Relaxed structures from a DFT study of these cases:
- an O vacancy near the interface of amorphous Al2O3 on amorphous InGaZn4O7
- an O vacancy with added 2 F near the interface of amorphous Al2O3 on amorphous InGaZn4O7

They can include metastable forms and reference structures, such as a clean host or a free molecule. Learned potentials proposed many of the starting structures, and made any amorphous part.

A periodic cell (Al52F2Ga11In11O154Zn44), relaxed in r2SCAN:
274
Lattice="11 0 0 0 11 0 0 0 25.5228" pbc="T T T"
O 2.171 0.313 0.005
Al 3.614 1.346 0.05
Zn 3.55 4.379 0.057
Zn 0.548 1.323 0.208
O 5.505 3.884 0.176
O 8.557 7.749 0.174
Al 10.672 4.574 0.356
Zn 2.25 6.948 0.367
Zn 5.079 8.633 0.386
Ga 6.644 0.495 0.508
Zn 10.511 7.902 0.466
O 7 9.725 0.583
In 7.558 5.815 0.675
O 3.195 8.827 0.796
Zn 8.622 2.3 1.424
O 6.001 7.199 1.432
O 2.982 5.591 1.452
O 3.946 1.881 1.702
O 10.427 1.557 1.845
O 6.873 1.365 2.112
O 7.768 3.973 2.076
O 10.847 4.47 2.148
O 0.855 7.604 2.114
In 7.746 8.449 2.124
In 5.705 3.197 2.27
Zn 4.453 6.521 2.385
Zn 1.341 5.708 2.593
O 8.669 6.591 2.563
Zn 2.358 8.889 2.637
Zn 10.736 10.894 2.804
Ga 3.049 0.952 3.046
O 9.544 9.371 2.95
O 1.68 10.674 3.048
Zn 0.345 2.779 3.172
O 4.892 4.89 3.326
In 8.961 4.82 3.646
Zn 10.492 7.704 3.578
O 3.792 7.902 3.632
O 6.95 9.58 3.657
Zn 6.324 0.612 3.829
O 2.171 2.432 3.818
O 4.415 10.971 3.784
O 5.473 2.511 4.371
Zn 5.253 8.963 4.441
O 1.965 5.461 4.45
Ga 8.656 10.028 4.594
O 10.235 3.369 4.725
In 3.451 3.853 4.656
O 10.303 0.172 4.798
Zn 5.76 5.782 4.831
O 0.938 8.379 4.885
O 9.967 6.294 5.034
Zn 2.615 7.295 5.1
Zn 1.039 10.324 5.247
O 7.673 0.448 5.34
O 7.574 5.023 5.275
Zn 4.325 0.573 5.639
O 6.388 7.402 5.584
In 0.406 4.84 5.77
O 8.963 8.645 5.76
Zn 9.48 1.594 5.894
Ga 8.166 6.873 5.923
O 4.671 4.677 6.089
O 2.484 0.284 6.16
In 6.467 3.262 6.152
O 5.011 9.767 6.205
O 1.887 3.598 6.687
In 10.765 7.995 6.661
O 3.314 7.704 6.845
Zn 6.633 10.794 6.873
O 5.418 1.474 6.987
Zn 1.548 1.688 6.96
O 8.264 2.513 7.089
Zn 5.421 8.155 7.253
O 0.629 6.2 7.418
Zn 2.936 9.61 7.35
O 0.853 9.553 7.451
O 10.767 1.512 7.597
O 8.816 6.958 7.731
Zn 4.713 5.129 7.968
O 6.273 4.022 8.208
Zn 2.392 6.797 8.242
O 6.752 9.585 8.364
Zn 4.247 1.203 8.513
Zn 9.793 2.91 8.531
Ga 2.03 3.822 8.556
O 5.629 6.749 8.553
Zn 7.11 2.321 8.675
Zn 0.169 10.889 8.666
Zn 7.305 5.605 8.912
Zn 10.275 5.793 8.915
O 3.876 10.322 8.928
O 2.633 2.144 9.013
O 3.169 5.12 9.159
In 8.35 8.55 9.198
O 8.863 4.5 9.287
O 0.43 4.064 9.382
O 9.565 10.2 9.621
O 5.754 1.444 9.79
O 2.382 7.722 9.872
Zn 5.66 10.218 10.035
O 8.605 2.087 10.081
O 10.445 7.241 10.198
O 1.209 0.012 10.343
O 7.549 7.071 10.422
Zn 5.545 7.277 10.413
Ga 8.518 0.375 10.727
In 2.858 9.612 10.692
In 2.282 1.693 11.125
Ga 5.555 2.724 11.065
Ga 8.524 3.766 11.073
Ga 1.068 7.287 11.053
O 6.719 4.147 11.177
Zn 3.454 5.179 11.226
O 4.761 8.821 11.247
O 7.251 10.166 11.162
Zn 0.441 4.415 11.336
Zn 10.754 9.979 11.378
O 3.891 3.244 11.623
Zn 9.009 6.984 11.722
O 3.674 0.278 11.817
O 9.675 5.056 11.794
O 1.69 5.785 12.036
O 4.934 6.154 11.964
O 1.188 8.837 12.036
O 0.678 2.651 12.068
O 9.639 0.371 12.177
F 6.539 1.724 12.339
O 9.404 8.667 12.622
Zn 6.487 5.351 12.756
Ga 10.19 1.898 13.002
O 8.646 2.916 12.967
Zn 4.689 7.843 12.996
Zn 7.718 9.575 12.97
Al 3.943 0.453 13.532
O 7.995 6.237 13.627
Zn 0.003 8.62 13.688
Zn 9.632 5.256 13.771
O 2.921 1.745 13.93
Zn 4.208 3.273 13.893
O 2.967 7.516 13.886
Al 1.946 6.075 14.048
Ga 7.207 2.465 14.068
O 6.297 8.313 14.089
F 5.362 1.277 14.22
Zn 1.4 2.845 14.166
O 6.126 4 14.228
O 2.713 4.47 14.225
O 0.204 6.743 14.24
O 0.063 1.307 14.438
O 4.14 9.932 14.412
O 10.739 3.953 14.465
O 7.25 10.55 14.603
O 1.23 9.673 14.816
Al 7.541 7.329 14.979
Al 2.799 8.866 14.985
Al 5.766 9.763 15.257
Al 0.344 0.037 15.543
O 7.823 1.868 15.723
O 9.01 7.842 15.85
Al 8.134 0.16 15.958
Al 5.864 4.743 15.999
O 4.333 5.681 16.01
O 1.778 5.989 16.006
O 9.723 10.423 15.975
O 4.529 3.21 16.084
Al 2.975 4.411 16.139
Al 0.153 6.734 16.057
Al 10.808 3.868 16.188
O 6.801 6.346 16.22
O 1.517 3.249 16.293
O 5.297 0.122 16.586
O 3.142 8.364 16.621
O 10.08 5.472 16.662
O 6.33 8.869 16.694
O 7.38 4.131 16.91
O 0.928 0.539 17.041
Al 9.713 8.968 16.977
Al 4.832 1.774 17.073
O 0.317 8.208 17.072
O 9.853 2.898 17.235
Al 3.472 6.48 17.409
Al 1.621 1.993 17.55
Al 7.968 2.528 17.488
Al 8.489 5.371 17.528
O 7.722 10.992 17.706
Al 6.38 7.441 17.793
O 3.292 1.531 17.946
O 3.065 4.71 17.937
Al 1.892 8.634 17.869
Al 6.066 10.225 17.982
O 6.154 2.338 18.172
O 4.983 6.556 18.444
O 7.733 6.587 18.577
O 2.386 7.169 18.647
O 9.462 9.422 18.678
O 2.209 10.033 18.849
O 1.076 2.929 18.942
O 8.778 1.883 19.061
Al 10.171 3.073 19.103
O 9.108 4.552 19.09
O 5.97 8.808 19.086
Al 8.921 0.126 19.23
O 5.085 0.124 19.341
Al 3.328 0.338 19.257
Al 2.492 4.177 19.493
Al 5.722 3.079 19.7
O 3.926 3.09 20.113
O 6.422 4.676 20.052
O 1.108 5.283 20.081
Al 5.163 5.918 20.08
O 0.714 8.406 20.148
Al 9.986 8.49 20.067
Al 8.149 5.613 20.154
O 10.666 0.248 20.269
Al 2.002 6.944 20.351
Al 1.17 10.14 20.431
O 9.318 6.978 20.466
O 3.545 5.564 20.65
Al 5.027 8.63 20.577
O 7.748 10.8 20.559
O 2.44 0.416 20.799
Al 6.096 0.33 20.869
O 10.497 3.027 20.948
O 3.295 8.327 20.989
O 5.906 2.06 21.139
O 5.836 7.138 21.196
Al 0.542 4.354 21.434
O 9.508 9.174 21.649
Al 10.729 1.426 21.671
O 5.293 9.968 21.674
Al 4.268 2.617 21.848
O 8.348 5.538 22.031
O 2.157 3.761 22.059
O 1.813 6.634 22.157
Al 9.012 7.286 22.192
Al 8.397 10.476 22.23
O 0.944 10.054 22.37
O 9.223 1.12 22.528
Al 3.265 5.323 22.52
Al 2.342 0.311 22.589
O 3.959 1.137 22.777
O 4.7 4.072 22.823
Al 2.959 8.063 22.761
O 1.053 1.605 22.943
O 6.827 0.315 23.004
O 10.764 4.807 22.979
O 7.617 7.93 23.01
Al 5.959 7.208 23.089
O 4.194 6.818 23.174
O 10.418 7.483 23.285
O 7.536 3.37 23.407
Al 8.934 4.576 23.351
Al 10.606 9.299 23.386
Al 5.061 10.555 23.396
O 3.247 9.84 23.504
Al 7.891 1.652 23.556
Al 0.799 6.35 23.673
Al 1.63 3.254 23.781
O 8.955 9.94 23.9
Al 6.025 4.211 24.008
O 2.264 5.085 24.108
O 5.743 8.859 24.105
O 6.525 5.872 24.219
O 1.923 7.86 24.24
Al 7.692 8.88 24.559
O 3.012 2.728 24.759
Al 2.11 9.562 25.027
O 5.042 0.407 25.094
O 0.385 3.152 25.119
O 9.061 4.724 25.136
O 0.286 9.536 25.102
O 8.023 1.468 25.282
O 0.331 6.144 25.446

A periodic cell (Al52F2Ga11In11O154Zn44), relaxed in r2SCAN:
274
Lattice="11 0 0 0 11 0 0 0 25.5228" pbc="T T T"
O 2.181 0.324 0.007
Al 3.623 1.352 0.059
Zn 3.572 4.397 0.065
Zn 0.544 1.314 0.207
O 5.527 3.903 0.181
O 8.555 7.744 0.173
Al 10.68 4.573 0.365
Zn 2.239 6.97 0.395
Zn 5.079 8.637 0.386
Ga 6.65 0.5 0.512
Zn 10.507 7.908 0.459
O 7.004 9.73 0.584
In 7.551 5.804 0.678
O 3.201 8.837 0.803
Zn 8.617 2.31 1.433
O 5.994 7.193 1.427
O 2.979 5.596 1.454
O 3.95 1.883 1.711
O 10.414 1.552 1.831
O 6.87 1.368 2.12
O 7.746 3.973 2.084
O 0.849 7.605 2.091
In 7.73 8.438 2.12
O 10.837 4.47 2.153
In 5.687 3.188 2.285
Zn 4.451 6.513 2.387
Zn 1.33 5.706 2.586
O 8.665 6.586 2.564
Zn 2.345 8.888 2.642
Zn 10.721 10.883 2.786
O 9.524 9.363 2.917
Ga 3.031 0.944 3.042
O 1.662 10.671 3.019
Zn 0.323 2.77 3.162
O 4.875 4.875 3.332
Zn 10.458 7.685 3.549
O 3.774 7.891 3.625
O 6.923 9.566 3.648
In 8.927 4.815 3.655
Zn 6.306 0.591 3.816
O 2.149 2.43 3.79
O 4.402 10.957 3.764
O 5.426 2.484 4.401
O 1.942 5.459 4.437
Zn 5.218 8.967 4.431
Ga 8.64 10.019 4.568
O 10.184 3.348 4.704
In 3.41 3.846 4.663
O 10.272 0.155 4.768
Zn 5.731 5.78 4.831
O 0.9 8.342 4.843
O 9.939 6.272 5.031
Zn 2.584 7.289 5.085
Zn 1 10.29 5.239
O 7.652 0.431 5.33
O 7.543 5.021 5.293
Zn 4.324 0.607 5.62
O 6.348 7.395 5.602
In 0.367 4.827 5.739
O 8.925 8.62 5.711
Zn 9.431 1.602 5.85
Ga 8.124 6.864 5.943
O 2.472 0.282 6.085
O 4.658 4.66 6.083
In 6.429 3.259 6.173
O 4.957 9.769 6.188
O 1.854 3.6 6.606
In 10.716 7.954 6.633
O 3.293 7.697 6.825
Zn 6.609 10.753 6.846
Zn 1.534 1.667 6.926
O 5.435 1.444 7.025
O 8.205 2.5 7.091
Zn 5.378 8.14 7.258
O 0.847 9.522 7.338
Zn 2.954 9.633 7.282
O 0.577 6.153 7.427
O 10.713 1.521 7.498
O 8.857 6.996 7.718
Zn 4.67 5.132 7.945
Zn 2.328 6.81 8.2
O 6.167 3.941 8.275
O 6.656 9.545 8.336
Zn 4.25 1.171 8.531
Zn 9.73 2.884 8.488
Ga 1.997 3.823 8.476
Zn 0.068 10.854 8.485
O 5.598 6.72 8.568
Zn 7.024 2.224 8.677
O 2.557 2.077 8.762
Zn 10.193 5.775 8.894
O 3.845 10.303 8.919
O 3.094 5.143 9.07
Zn 7.161 5.444 9.128
In 8.223 8.502 9.188
O 8.836 4.458 9.319
O 0.425 3.94 9.397
O 9.539 10.101 9.485
O 5.709 1.382 9.913
O 2.344 7.664 9.871
O 8.566 2.012 10.016
Zn 5.64 10.213 10.085
O 1.093 10.955 10.133
O 10.413 7.13 10.27
O 7.479 7.008 10.436
Zn 5.454 7.275 10.41
Ga 8.575 0.296 10.642
In 2.764 9.585 10.622
In 2.091 1.683 10.842
Ga 5.389 2.789 11.047
O 7.346 10.034 11.041
Ga 8.483 3.649 11.096
O 6.684 4.138 11.136
Ga 1.053 7.216 11.07
O 3.623 3.227 11.186
Zn 3.412 5.164 11.156
O 4.689 8.83 11.235
Zn 10.729 9.826 11.213
Zn 0.408 4.374 11.312
Zn 8.937 6.985 11.726
O 3.135 0.231 11.874
O 9.64 4.933 11.852
O 9.772 0.297 12.033
O 4.888 6.122 11.969
O 1.144 8.783 12.014
O 1.674 5.728 12.062
O 0.761 2.662 12.185
O 9.357 8.672 12.624
F 5.694 2.332 12.803
O 8.544 2.582 12.79
Zn 6.477 5.355 12.756
F 5.62 10.95 12.85
Ga 10.235 1.793 12.92
Zn 4.687 7.864 12.999
Zn 7.639 9.65 12.959
Al 4.023 0.257 13.354
O 7.997 6.326 13.568
Zn 9.733 5.466 13.733
Zn 10.956 8.615 13.659
O 2.959 7.494 13.868
Al 2.021 6.01 13.986
Zn 1.77 2.545 14.097
Zn 4.545 3.218 14.138
O 6.287 8.325 14.091
O 3.438 1.617 14.233
O 2.812 4.365 14.185
O 0.215 6.659 14.225
O 0.183 1.349 14.397
O 6.465 4.203 14.429
Ga 8.02 3.145 14.505
O 4.093 9.874 14.495
O 9.79 3.826 14.713
O 7.323 10.507 14.697
O 1.182 9.607 14.818
Al 7.568 7.379 14.962
Al 2.776 8.822 15.006
Al 5.773 9.778 15.233
Al 0.374 0.033 15.518
O 9.073 7.865 15.821
O 7.903 1.914 15.879
O 1.812 5.957 15.912
Al 8.146 0.198 16.02
O 4.376 5.729 16.004
O 9.759 10.481 16.024
O 4.662 3.296 16.143
Al 2.994 4.462 16.095
Al 5.956 4.853 16.093
Al 0.214 6.731 16.068
O 1.45 3.282 16.157
Al 10.714 3.834 16.206
O 6.879 6.425 16.27
O 5.369 0.201 16.542
O 3.122 8.313 16.644
O 6.277 8.893 16.714
O 10.185 5.487 16.759
O 1.025 0.565 16.971
O 7.474 4.184 17
Al 9.758 8.987 16.973
Al 4.887 1.814 17.087
O 0.349 8.195 17.091
O 9.908 2.87 17.353
Al 3.535 6.51 17.421
Al 1.643 2.047 17.481
Al 7.995 2.553 17.618
Al 8.586 5.414 17.617
Al 6.427 7.48 17.825
O 7.732 10.989 17.765
O 3.317 1.594 17.914
O 3.059 4.721 17.891
Al 1.906 8.621 17.92
Al 6.061 10.247 17.97
O 6.188 2.375 18.224
O 5.044 6.536 18.45
O 7.779 6.621 18.633
O 2.433 7.153 18.672
O 9.49 9.418 18.685
O 2.23 10.06 18.841
O 1.127 2.942 18.911
O 5.972 8.832 19.104
Al 3.323 0.394 19.235
O 8.787 1.89 19.162
Al 10.219 3.066 19.162
O 9.161 4.563 19.163
Al 8.927 0.121 19.263
O 5.081 0.154 19.314
Al 2.51 4.178 19.457
Al 5.738 3.103 19.748
O 3.937 3.114 20.107
O 6.455 4.692 20.097
O 1.15 5.27 20.094
Al 5.199 5.935 20.106
O 0.752 8.416 20.123
Al 10.018 8.493 20.078
Al 8.183 5.625 20.208
O 10.685 0.248 20.273
Al 2.044 6.934 20.372
Al 1.196 10.154 20.428
O 9.377 6.975 20.503
Al 5.035 8.65 20.594
O 7.745 10.788 20.582
O 3.577 5.583 20.662
Al 6.092 0.344 20.848
O 2.454 0.444 20.797
O 10.575 3.01 20.972
O 3.307 8.336 21.006
O 5.889 2.061 21.166
O 5.855 7.166 21.212
Al 0.599 4.349 21.459
Al 10.753 1.405 21.697
O 9.533 9.185 21.658
O 5.285 10.002 21.672
Al 4.227 2.638 21.863
O 2.213 3.739 22.082
O 8.365 5.559 22.067
O 1.83 6.632 22.167
Al 9.038 7.304 22.217
Al 8.397 10.47 22.248
O 0.959 10.066 22.364
O 9.233 1.119 22.534
Al 3.295 5.332 22.539
Al 2.357 0.316 22.596
O 3.957 1.152 22.797
O 4.721 4.085 22.827
Al 2.975 8.071 22.779
O 6.841 0.311 23.035
O 1.069 1.602 22.971
O 10.791 4.805 22.985
O 7.631 7.958 23.009
Al 5.976 7.223 23.102
O 4.211 6.828 23.186
O 10.442 7.495 23.304
O 7.556 3.374 23.406
Al 8.959 4.576 23.366
Al 10.624 9.312 23.393
Al 5.073 10.574 23.403
O 3.257 9.847 23.51
Al 7.902 1.655 23.565
Al 0.819 6.353 23.687
Al 1.651 3.256 23.808
O 8.974 9.944 23.914
Al 6.045 4.218 24.009
O 2.279 5.091 24.114
O 5.749 8.867 24.105
O 6.542 5.882 24.217
O 1.935 7.866 24.25
Al 7.702 8.892 24.569
O 3.038 2.743 24.775
Al 2.123 9.573 25.037
O 5.047 0.412 25.104
O 0.401 3.154 25.132
O 9.069 4.718 25.148
O 0.3 9.55 25.105
O 8.026 1.479 25.291
O 0.335 6.142 25.448

A periodic cell (Al52F2Ga11In11O154Zn44), relaxed in r2SCAN:
274
Lattice="11 0 0 0 11 0 0 0 25.5228" pbc="T T T"
O 2.171 0.319 0.008
Al 3.614 1.349 0.06
Zn 3.56 4.39 0.055
Zn 0.545 1.322 0.209
O 5.514 3.893 0.176
O 8.557 7.752 0.172
Al 10.672 4.577 0.356
Zn 2.241 6.966 0.386
Zn 10.511 7.906 0.448
Zn 5.085 8.637 0.387
Ga 6.642 0.5 0.515
O 6.997 9.729 0.583
In 7.557 5.815 0.667
O 3.204 8.84 0.796
Zn 8.621 2.299 1.431
O 2.99 5.599 1.448
O 6.013 7.198 1.433
O 3.957 1.874 1.714
O 10.426 1.554 1.844
O 6.878 1.364 2.122
O 7.768 3.983 2.069
O 10.851 4.47 2.147
O 0.876 7.601 2.092
In 7.753 8.453 2.123
In 5.708 3.196 2.277
Zn 4.464 6.518 2.386
Zn 1.353 5.698 2.59
O 8.703 6.603 2.569
Zn 2.369 8.894 2.64
Zn 10.74 10.892 2.807
O 9.551 9.367 2.95
O 1.686 10.676 3.048
Ga 3.061 0.949 3.063
Zn 0.347 2.772 3.169
O 4.881 4.881 3.328
Zn 10.488 7.683 3.534
In 8.961 4.818 3.64
O 3.809 7.908 3.625
O 6.965 9.586 3.657
O 2.172 2.43 3.816
O 4.423 10.976 3.815
Zn 6.332 0.62 3.854
O 5.502 2.515 4.38
O 1.964 5.455 4.449
Zn 5.279 8.952 4.448
Ga 8.664 10.021 4.602
O 10.22 3.36 4.711
In 3.448 3.84 4.669
O 10.305 0.163 4.797
Zn 5.75 5.759 4.838
O 0.942 8.368 4.843
O 9.976 6.295 5.043
Zn 2.621 7.29 5.074
Zn 1.035 10.314 5.238
O 7.578 5.02 5.269
O 7.69 0.443 5.36
O 6.372 7.389 5.574
Zn 4.339 0.54 5.684
In 0.398 4.814 5.756
O 8.95 8.636 5.782
Zn 9.476 1.583 5.907
Ga 8.148 6.865 5.912
O 4.664 4.664 6.099
O 2.485 0.251 6.165
In 6.483 3.246 6.17
O 5.092 9.765 6.211
In 10.774 7.941 6.601
O 1.87 3.582 6.669
O 3.299 7.722 6.82
Zn 6.68 10.801 6.927
O 5.44 1.47 7.01
Zn 1.58 1.655 7.017
O 8.267 2.503 7.122
Zn 5.405 8.171 7.261
O 0.613 6.16 7.427
O 0.814 9.513 7.421
Zn 2.889 9.603 7.364
O 10.77 1.488 7.59
O 8.769 6.908 7.73
Zn 4.717 5.125 7.979
O 6.297 4.06 8.193
Zn 2.391 6.793 8.211
Zn 4.301 1.184 8.549
Zn 9.79 2.879 8.546
Ga 2.018 3.835 8.529
O 5.613 6.77 8.542
O 6.812 9.626 8.451
Zn 0.105 10.838 8.623
Zn 7.114 2.39 8.758
Zn 7.334 5.656 8.839
O 2.651 2.143 8.921
Zn 10.269 5.734 8.924
O 3.919 10.296 8.88
O 3.153 5.128 9.137
In 8.422 8.532 9.183
O 8.825 4.483 9.316
O 0.431 4.008 9.414
O 9.595 10.175 9.715
O 2.376 7.735 9.832
O 5.799 1.442 9.854
O 8.653 2.067 10.086
Zn 5.731 10.28 10.117
O 10.42 7.191 10.19
O 1.272 10.986 10.216
O 7.546 7.094 10.419
Zn 5.548 7.308 10.394
In 2.902 9.621 10.631
Ga 8.635 0.393 10.84
In 2.247 1.692 11.007
Ga 1.064 7.267 11.006
Ga 8.477 3.721 11.082
Zn 3.464 5.155 11.207
Ga 5.442 2.51 11.274
O 6.652 3.933 11.32
O 4.773 8.848 11.26
O 7.226 10.406 11.35
Zn 0.43 4.384 11.38
Zn 10.934 10.106 11.455
O 3.881 0.444 11.63
O 3.799 3.247 11.609
Zn 8.996 6.994 11.731
O 9.64 5.001 11.814
O 4.938 6.164 11.932
O 1.691 5.777 12.017
O 1.191 8.772 12.019
O 9.844 0.469 12.217
O 0.82 2.674 12.184
Zn 6.488 5.354 12.713
O 9.358 8.67 12.667
F 1.815 0.061 12.941
O 8.558 2.722 12.872
F 5.977 1.781 13.027
Zn 4.68 7.838 12.995
Zn 7.699 9.6 13.034
Ga 10.273 2.026 13.152
Al 3.481 0.276 13.344
O 7.977 6.253 13.608
Zn 10.985 8.602 13.663
Zn 9.661 5.33 13.777
Zn 4.341 3.347 13.943
O 2.96 7.485 13.884
Al 1.942 6.04 14.003
O 6.28 8.348 14.093
O 3.382 1.726 14.228
Zn 1.652 2.641 14.2
Ga 7.309 2.646 14.177
O 2.716 4.426 14.216
O 0.177 6.69 14.21
O 6.182 4.124 14.315
O 10.546 3.791 14.375
O 4.063 9.924 14.36
O 0.162 1.34 14.566
O 7.144 10.656 14.602
O 1.145 9.539 14.948
Al 7.519 7.339 14.961
Al 2.764 8.813 15.004
Al 5.693 9.808 15.23
Al 0.318 10.986 15.597
O 7.825 1.906 15.771
O 8.991 7.832 15.846
Al 8.075 0.177 15.969
O 4.307 5.731 16.006
O 1.753 5.972 15.958
Al 0.141 6.715 16.044
O 9.663 10.421 15.973
O 4.587 3.293 16.141
Al 10.762 3.781 16.096
Al 2.952 4.451 16.133
Al 5.851 4.805 16.063
O 6.776 6.394 16.228
O 1.5 3.24 16.253
O 5.275 0.18 16.54
O 10.067 5.42 16.575
O 3.126 8.349 16.645
O 6.275 8.915 16.681
O 7.381 4.166 16.947
Al 9.687 8.956 16.979
O 0.888 0.511 17.099
Al 4.811 1.815 17.072
O 0.27 8.15 17.126
O 9.852 2.883 17.246
Al 3.49 6.507 17.428
Al 1.589 1.992 17.536
Al 7.954 2.554 17.532
Al 8.521 5.387 17.526
O 7.687 0.021 17.719
Al 6.386 7.475 17.788
O 3.267 1.549 17.928
O 3.045 4.735 17.925
Al 1.859 8.621 17.892
Al 6.03 10.255 17.962
O 6.146 2.349 18.188
O 5.004 6.558 18.447
O 7.754 6.614 18.561
O 2.392 7.168 18.664
O 9.44 9.441 18.675
O 1.076 2.944 18.928
O 2.212 10.029 18.852
O 8.767 1.907 19.089
Al 10.182 3.085 19.102
O 9.138 4.579 19.084
O 5.959 8.831 19.078
Al 8.905 0.144 19.233
Al 3.306 0.356 19.244
O 5.064 0.142 19.322
Al 2.485 4.184 19.477
Al 5.717 3.097 19.711
O 3.919 3.108 20.1
O 6.434 4.691 20.054
O 1.116 5.284 20.092
Al 8.161 5.63 20.148
Al 5.173 5.931 20.089
O 0.71 8.417 20.135
Al 9.98 8.511 20.062
O 10.658 0.255 20.267
Al 2.009 6.947 20.364
Al 1.166 10.15 20.428
O 9.318 6.998 20.465
Al 5.022 8.646 20.574
O 7.736 10.812 20.563
O 3.554 5.578 20.655
O 2.429 0.436 20.792
Al 6.081 0.346 20.851
O 10.509 3.03 20.946
O 3.294 8.336 20.996
O 5.885 2.069 21.142
O 5.841 7.16 21.195
Al 0.557 4.348 21.442
O 9.507 9.189 21.65
Al 10.726 1.428 21.673
O 5.284 9.989 21.666
Al 4.236 2.633 21.846
O 8.361 5.546 22.026
O 2.177 3.75 22.064
O 1.817 6.64 22.162
Al 9.017 7.296 22.193
Al 8.388 10.486 22.232
O 0.943 10.062 22.363
O 9.219 1.128 22.529
Al 3.274 5.331 22.526
Al 2.338 0.318 22.586
O 3.948 1.149 22.777
O 4.703 4.08 22.821
Al 2.963 8.071 22.768
O 1.049 1.609 22.948
O 6.825 0.321 23.014
O 10.774 4.806 22.98
O 7.621 7.938 23.01
Al 5.963 7.219 23.09
O 4.199 6.826 23.176
Al 8.941 4.58 23.346
O 10.425 7.491 23.283
O 7.54 3.376 23.403
Al 10.605 9.31 23.381
Al 5.061 10.57 23.394
O 3.246 9.849 23.503
Al 7.889 1.658 23.561
Al 0.805 6.354 23.677
Al 1.635 3.257 23.791
O 8.955 9.947 23.902
Al 6.029 4.215 24.005
O 2.267 5.087 24.106
O 5.744 8.867 24.1
O 6.529 5.878 24.211
O 1.929 7.865 24.247
Al 7.691 8.888 24.559
O 3.016 2.734 24.771
Al 2.115 9.57 25.029
O 5.041 0.415 25.096
O 0.386 3.154 25.123
O 9.064 4.729 25.131
O 0.288 9.544 25.096
O 8.018 1.476 25.287
O 0.33 6.145 25.442
